Relaxed surfaces of Cu2MgSnTe4 (I-42m)

Miller indices refer to the conventional cell with roughly a = 6.2 Å, c = 12.3 Å. A slab's termination, or an adsorbate's site, needn't be the most stable one. Unless it was free, the lattice is the bulk crystal's, which may come from another functional.

A (323) slab (14 Cu, 7 Mg, 7 Sn and 28 Te atoms), relaxed in r2SCAN+rVV10 with the first 21 atoms held:
56
Lattice="11.5689 0 0 -4.8749 12.8786 0 0 0 25.1428" pbc="T T F"
Te 0.973 8.318 10.603
Cu -2.411 12.367 10.727
Te -3.357 9.979 10.853
Sn 9.909 0.863 11.123
Te 4.29 11.064 11.395
Cu 5.784 2.237 11.519
Te -0.034 12.726 11.642
Mg 1.66 3.611 11.916
Te 0.92 0.936 12.188
Cu 9.105 4.985 12.312
Te 8.159 2.597 12.438
Sn 4.981 6.36 12.708
Te 4.237 3.682 12.98
Cu 0.857 7.734 13.105
Te -0.087 5.345 13.227
Mg -3.268 9.108 13.501
Te 7.561 6.433 13.773
Cu 4.177 10.482 13.897
Te 3.232 8.094 14.024
Sn 0.053 11.856 14.294
Te -0.691 9.178 14.565
Te 5.128 10.239 7.418
Sn 3.405 2.471 7.459
Te 2.547 11.41 7.509
Te -1.987 12.619 8.196
Cu 7.703 0.859 8.284
Mg 6.898 12.142 8.447
Te 10.136 1.615 8.452
Te 5.934 2.526 8.936
Cu -0.591 3.911 9.108
Sn -1.52 8.453 9.084
Te 1.878 4.275 9.211
Mg 6.756 5.025 9.638
Te 9.381 5.701 9.834
Cu 2.613 6.614 9.758
Cu 5.868 9.781 9.822
Te 5.067 7.214 10.028
Mg 1.752 11.001 10.184
Cu 0.851 0.409 14.722
Te 6.591 10.865 14.835
Mg 8.291 2.013 15.199
Te 2.673 12.096 15.232
Cu 4.247 3.021 15.481
Te 3.232 0.67 15.694
Sn 0.067 4.437 15.898
Te 10.851 1.8 16.216
Cu 7.614 5.827 16.26
Te 6.489 3.557 16.564
Mg 3.353 6.974 16.694
Cu -0.041 8.184 16.773
Cu 2.635 10.276 16.901
Te 2.604 4.337 16.994
Te -1.608 6.205 17.239
Sn 5.259 9.928 17.185
Te 5.98 7.289 17.645
Te 1.807 8.53 18.381

A (323) slab (14 Cu, 7 Mg, 7 Sn and 28 Te atoms), relaxed in r2SCAN+rVV10 with the first 21 atoms held:
56
Lattice="11.5689 0 0 -4.8749 12.8786 0 0 0 25.2919" pbc="T T F"
Mg 1.713 10.993 10.727
Te 0.973 8.318 10.999
Cu -2.411 12.367 11.123
Te -3.357 9.979 11.249
Sn 9.909 0.863 11.519
Te 4.29 11.064 11.791
Cu 5.784 2.237 11.916
Te -0.034 12.726 12.038
Mg 1.66 3.611 12.312
Te 0.92 0.936 12.584
Cu 9.105 4.985 12.708
Te 8.159 2.597 12.835
Sn 4.981 6.36 13.105
Te 4.237 3.682 13.376
Cu 0.857 7.734 13.501
Te -0.087 5.345 13.623
Mg -3.268 9.108 13.897
Te 7.561 6.433 14.17
Cu 4.177 10.482 14.294
Te 3.232 8.094 14.42
Sn 0.053 11.856 14.69
Te -2.247 9.207 7.314
Te 6.495 9.677 7.599
Sn 3.377 2.813 7.735
Cu -0.805 11.151 7.954
Te 1.673 11.392 7.992
Cu 7.297 0.788 8.631
Mg 6.731 12.219 8.61
Te 2.606 0.21 8.652
Te 9.774 1.468 8.77
Cu -0.751 3.711 9.331
Te 5.783 2.68 9.356
Te 1.671 4.28 9.586
Mg 6.59 5.211 9.778
Sn -1.625 8.266 9.919
Cu 2.515 6.56 10.118
Cu 5.92 9.767 10.143
Te 9.267 5.531 10.172
Te 4.914 7.29 10.415
Te -0.683 9.147 14.903
Cu 0.813 0.295 15.111
Te 6.542 10.732 15.319
Mg 8.075 1.761 15.554
Te 2.602 11.883 15.769
Cu 4.038 3.013 15.873
Te 3.177 0.607 16.098
Sn -0.101 4.335 16.25
Te 10.74 1.687 16.514
Mg 3.907 6.47 16.614
Cu 7.251 5.846 16.721
Cu -1.724 8.003 16.841
Te 6.353 3.441 16.938
Te 2.428 4.329 17.436
Sn 7.608 9.116 17.448
Te -1.915 5.765 17.814
Te 5.809 7.248 18.393

A (323) slab (14 Cu, 7 Mg, 7 Sn and 28 Te atoms), relaxed in r2SCAN+rVV10 with the first 21 atoms held:
56
Lattice="11.5689 0 0 -4.8749 12.8786 0 0 0 25.2919" pbc="T T F"
Mg 1.713 10.993 10.727
Te 0.973 8.318 10.999
Cu -2.411 12.367 11.123
Te -3.357 9.979 11.249
Sn 9.909 0.863 11.519
Te 4.29 11.064 11.791
Cu 5.784 2.237 11.916
Te -0.034 12.726 12.038
Mg 1.66 3.611 12.312
Te 0.92 0.936 12.584
Cu 9.105 4.985 12.708
Te 8.159 2.597 12.835
Sn 4.981 6.36 13.105
Te 4.237 3.682 13.376
Cu 0.857 7.734 13.501
Te -0.087 5.345 13.623
Mg -3.268 9.108 13.897
Te 7.561 6.433 14.17
Cu 4.177 10.482 14.294
Te 3.232 8.094 14.42
Sn 0.053 11.856 14.69
Te -2.244 9.198 7.317
Te 6.5 9.67 7.599
Sn 3.376 2.805 7.737
Cu -0.803 11.146 7.954
Te 1.675 11.39 7.99
Cu 7.294 0.788 8.634
Mg 6.728 12.207 8.629
Te 2.605 0.2 8.651
Te 9.776 1.46 8.766
Cu -0.749 3.702 9.329
Te 5.781 2.679 9.359
Te 1.673 4.275 9.585
Mg 6.589 5.209 9.785
Sn -1.627 8.258 9.924
Cu 2.511 6.557 10.119
Cu 5.921 9.766 10.142
Te 9.268 5.523 10.17
Te 4.912 7.289 10.417
Te -0.686 9.151 14.898
Cu 0.83 0.284 15.104
Te 6.542 10.726 15.322
Mg 8.125 1.73 15.543
Te 2.599 11.87 15.773
Cu 4.048 3.031 15.884
Te 3.18 0.617 16.086
Sn -0.106 4.339 16.253
Te 10.763 1.682 16.517
Mg 3.838 6.514 16.643
Cu 7.28 5.86 16.722
Te 6.384 3.443 16.845
Cu -1.718 8.008 16.839
Te 2.413 4.334 17.438
Sn 7.603 9.105 17.447
Te -1.906 5.779 17.828
Te 5.794 7.233 18.383

A (111) slab (10 Cu, 5 Mg, 5 Sn and 20 Te atoms), relaxed in r2SCAN+rVV10 with the first 16 atoms held:
40
Lattice="8.7652 0 0 -4.3826 13.0544 0 0 0 24.0626" pbc="T T F"
Cu 2.191 2.16 10.256
Cu 6.574 2.16 10.256
Te 0 3.428 10.71
Te 4.383 3.429 10.706
Mg 0 11.583 11.288
Sn 4.383 11.583 11.288
Te 2.193 0.156 11.868
Te 6.572 0.156 11.868
Cu -2.191 7.952 12.32
Cu 2.191 7.952 12.32
Te 0 9.221 12.77
Te 4.383 9.219 12.774
Mg 0 4.32 13.352
Sn 4.383 4.32 13.352
Te 2.189 5.948 13.932
Te 6.576 5.948 13.932
Sn 4.383 0.23 6.784
Te 2.32 1.986 7.696
Te 6.446 1.986 7.696
Mg 0 0.67 8.219
Te 4.383 10.906 8.561
Te 0 10.972 8.569
Sn 0 5.57 8.693
Cu -2.152 9.723 8.866
Cu 2.152 9.723 8.866
Mg 4.383 6.04 9.825
Te -2.039 7.382 9.787
Te 2.039 7.382 9.787
Cu 2.172 0.79 14.375
Cu 6.593 0.79 14.375
Te 0 2.022 14.856
Te 4.383 2.025 14.903
Sn 0 10.256 15.396
Mg 4.383 10.162 15.48
Te -2.183 11.836 16.003
Te 2.183 11.836 16.003
Cu -2.227 7.243 16.072
Cu 2.227 7.243 16.072
Te 0 7.943 16.95
Te 4.383 7.888 17.063

A (213) slab (10 Cu, 5 Mg, 5 Sn and 20 Te atoms), relaxed in r2SCAN+rVV10 with the first 14 atoms held:
40
Lattice="7.5505 0 0 2.5439 13.6236 0 0 0 25.6209" pbc="T T F"
Te 4.87 12.484 10.786
Mg 5.007 3.295 11.178
Te 6.414 0.919 11.573
Cu 1.231 5.409 11.752
Te 2.329 3.09 11.931
Sn 5.007 7.524 12.326
Te 6.414 5.145 12.72
Cu 8.782 9.639 12.9
Te 2.326 7.319 13.082
Mg 5.007 11.754 13.474
Te 6.414 9.378 13.869
Cu 6.238 0.245 14.048
Te 2.329 11.55 14.227
Sn 2.463 2.36 14.622
Sn 7.608 4.082 7.134
Te 7.82 13.452 7.314
Cu 3.734 1.696 7.843
Te 1.233 1.654 8.051
Te 4.942 3.852 8.436
Cu 3.753 5.962 8.935
Te 1.276 5.779 9.188
Te 4.853 8.148 9.532
Mg 7.595 8.137 9.503
Sn 7.541 12.779 9.915
Cu 3.823 10.366 10.056
Te 8.898 10.342 10.412
Cu 1.202 1.242 10.54
Te 6.379 13.537 15.113
Cu 6.084 4.639 15.223
Te 7.295 2.243 15.409
Mg 2.222 6.389 15.765
Mg 3.374 13.491 16.164
Te 3.813 4.112 16.264
Cu 6.224 8.472 16.313
Te 7.232 6.209 16.832
Sn 2.305 10.38 16.936
Cu 5.74 12.16 17.124
Te 3.837 8.124 17.237
Te 7.227 10.281 17.818
Te 3.629 12.265 18.533

A (213) slab (10 Cu, 5 Mg, 5 Sn and 20 Te atoms), relaxed in r2SCAN+rVV10 with the first 14 atoms held:
40
Lattice="7.5505 0 0 2.5439 13.6236 0 0 0 25.6209" pbc="T T F"
Te 4.87 12.484 10.786
Mg 5.007 3.295 11.178
Te 6.414 0.919 11.573
Cu 1.231 5.409 11.752
Te 2.329 3.09 11.931
Sn 5.007 7.524 12.326
Te 6.414 5.145 12.72
Cu 8.782 9.639 12.9
Te 2.326 7.319 13.082
Mg 5.007 11.754 13.474
Te 6.414 9.378 13.869
Cu 6.238 0.245 14.048
Te 2.329 11.55 14.227
Sn 2.463 2.36 14.622
Sn 7.61 4.067 7.15
Te 7.858 13.452 7.323
Cu 3.759 1.683 7.85
Te 1.249 1.629 8.035
Te 4.941 3.854 8.435
Cu 3.75 5.963 8.935
Te 1.275 5.778 9.191
Te 4.853 8.147 9.531
Mg 7.593 8.133 9.512
Sn 7.546 12.775 9.921
Cu 3.828 10.365 10.06
Te 8.902 10.338 10.415
Cu 1.2 1.25 10.53
Te 6.381 13.536 15.108
Cu 6.063 4.646 15.215
Te 7.295 2.246 15.401
Mg 2.267 6.384 15.775
Mg 3.377 13.497 16.161
Te 3.817 4.087 16.273
Cu 6.211 8.5 16.304
Te 7.259 6.237 16.758
Sn 2.304 10.389 16.94
Cu 5.741 12.161 17.121
Te 3.838 8.145 17.245
Te 7.233 10.285 17.82
Te 3.634 12.276 18.531

A (211) slab (8 Cu, 4 Mg, 4 Sn and 16 Te atoms), relaxed in r2SCAN+rVV10 with the first 12 atoms held:
32
Lattice="7.5505 0 0 -0.0811 11.5686 0 0 0 24.8418" pbc="T T F"
Te 5.14 5.884 10.627
Mg 2.463 6.606 10.922
Te 3.6 1.544 11.22
Cu 1.231 2.473 11.598
Te 2.599 9.183 11.977
Sn 7.469 9.908 12.274
Te 1.056 4.848 12.568
Cu 6.238 5.775 12.95
Te 0.134 0.921 13.331
Mg 5.007 1.642 13.626
Te 6.062 8.149 13.924
Cu 3.694 9.078 14.302
Te 3.467 2.678 7.25
Te 2.974 11.393 7.641
Cu 1.746 4.195 8.246
Te 1.49 6.676 8.357
Mg 0.577 11.488 8.959
Te 0.065 2.595 9.285
Cu 6.897 7.283 9.46
Sn 4.944 3.294 9.59
Te 6.128 9.746 9.807
Cu 3.601 10.81 10.093
Te 5.052 4.254 14.601
Sn 2.338 4.954 15.048
Te 3.589 11.444 15.358
Cu 1.171 0.819 15.769
Mg 0.358 8.796 15.865
Te 2.741 7.49 16.122
Cu 6.554 3.281 16.303
Te 1.371 3.155 16.916
Sn 5.65 0.999 17.094
Te 0.121 10.82 17.636

A (111) slab (10 Cu, 5 Mg, 5 Sn and 20 Te atoms), relaxed in r2SCAN+rVV10 with the first 16 atoms held:
40
Lattice="8.7652 0 0 -4.3826 13.0544 0 0 0 24.1886" pbc="T T F"
Sn 0 5.792 10.256
Mg 4.383 5.792 10.256
Te -2.193 7.419 10.836
Te 2.193 7.419 10.836
Cu 2.191 2.16 11.288
Cu 6.574 2.16 11.288
Te 0 3.428 11.742
Te 4.383 3.429 11.738
Mg 0 11.583 12.32
Sn 4.383 11.583 12.32
Te 2.193 0.156 12.9
Te 6.572 0.156 12.9
Cu -2.191 7.952 13.352
Cu 2.191 7.952 13.352
Te 0 9.221 13.802
Te 4.383 9.219 13.806
Te 4.383 5.296 7.539
Sn 0 13.042 7.53
Te 0 5.183 7.568
Cu 2.246 4.059 7.878
Cu 6.519 4.059 7.878
Te 2.373 1.698 8.738
Te 6.393 1.698 8.738
Mg 0 0.489 9.124
Te 4.383 10.794 9.58
Te 0 10.956 9.582
Cu -2.125 9.683 9.8
Cu 2.125 9.683 9.8
Sn 4.383 4.368 14.388
Mg 0 4.217 14.484
Te 2.185 5.948 14.991
Te 6.58 5.948 14.991
Cu 2.158 0.886 15.392
Cu 6.607 0.886 15.392
Mg 4.383 11.029 15.932
Te 4.383 2.086 15.972
Te 0 1.992 16.214
Sn 0 10.295 16.42
Te -2.103 11.972 17.099
Te 2.103 11.972 17.099

A (215) slab (12 Cu, 6 Mg, 6 Sn and 24 Te atoms), relaxed in r2SCAN+rVV10 with the first 19 atoms held:
48
Lattice="11.5689 0 0 -3.2676 11.0978 0 0 0 25.2709" pbc="T T F"
Sn 1.607 2.259 10.839
Te 8.337 6.747 10.752
Te -0.973 3.323 10.928
Cu 0.804 9.783 11.299
Te -1.573 10.693 11.671
Mg 3.268 6.209 11.759
Te 0.691 7.272 11.845
Cu 5.732 2.636 12.219
Te 3.357 3.549 12.592
Sn 4.928 10.16 12.679
Te 5.615 0.126 12.767
Cu 7.392 6.586 13.139
Te 5.015 7.496 13.511
Mg 9.856 3.012 13.599
Te 7.279 4.075 13.685
Cu -2.517 10.536 14.059
Te 9.945 0.352 14.432
Sn -0.053 6.962 14.518
Te 8.936 8.026 14.607
Te -2.56 9.2 7.215
Te 0.114 5.348 7.733
Te 2.56 2.209 8.281
Sn -0.464 7.915 8.279
Cu 2.432 4.737 8.437
Sn 7.005 5.503 8.492
Te 1.666 9.657 8.768
Te 4.269 6.264 9.152
Cu 3.887 8.703 9.306
Te 6.709 2.91 9.813
Mg 4.618 1.144 9.859
Mg 8.279 9.367 9.854
Te 5.669 10.359 9.97
Cu 8.874 1.75 10.098
Cu -0.834 5.904 10.131
Cu 2.65 3.138 15.028
Te 0.173 4.249 15.215
Mg 1.429 10.863 15.492
Te 2.157 0.786 15.711
Cu 4.146 7.319 15.954
Sn 6.39 3.627 16.322
Te 1.69 8.167 16.262
Cu 5.166 10.819 16.331
Te 3.893 4.803 16.488
Cu 9.885 4.628 16.727
Mg 7.2 7.341 16.696
Te 6.493 1.016 17.242
Te 5.191 8.774 17.769
Te 7.963 5.081 18.124

A (102) slab (10 Cu, 5 Mg, 5 Sn and 20 Te atoms), relaxed in r2SCAN+rVV10:
40
Lattice="6.1979 0 0 0 17.4604 0 0 0 23.323" pbc="T T F"
Te 4.652 0.307 6.999
Te 4.895 9.052 6.957
Te 4.613 12.988 7.203
Te 4.535 4.364 7.271
Cu 3.36 2.224 7.974
Mg 3.646 6.917 8.02
Cu 3.509 10.875 7.952
Sn 3.778 15.466 8.139
Cu 5.8 8.66 9.296
Cu 5.772 17.29 9.289
Te 1.339 1.86 9.394
Te 1.446 10.577 9.371
Sn 6.167 4.294 9.491
Mg 0.026 12.949 9.46
Te 1.341 6.723 9.581
Te 1.421 15.422 9.611
Cu 2.917 6.54 11.602
Te 4.574 8.536 11.567
Te 4.493 17.245 11.559
Mg 2.959 2.13 11.661
Sn 3.009 10.86 11.661
Cu 2.917 15.181 11.721
Te 4.493 4.475 11.764
Te 4.574 13.184 11.756
Te 1.421 6.299 13.712
Te 1.341 14.997 13.742
Sn 6.167 17.426 13.832
Te 1.339 2.4 13.929
Mg 0.026 8.772 13.863
Cu 5.772 4.43 14.034
Te 1.446 11.143 13.952
Cu 5.8 13.06 14.027
Sn 3.778 6.255 15.184
Cu 3.36 2.036 15.349
Mg 3.646 14.803 15.303
Cu 3.509 10.846 15.371
Te 4.613 8.733 16.12
Te 4.535 17.356 16.052
Te 4.652 3.952 16.324
Te 4.895 12.669 16.366
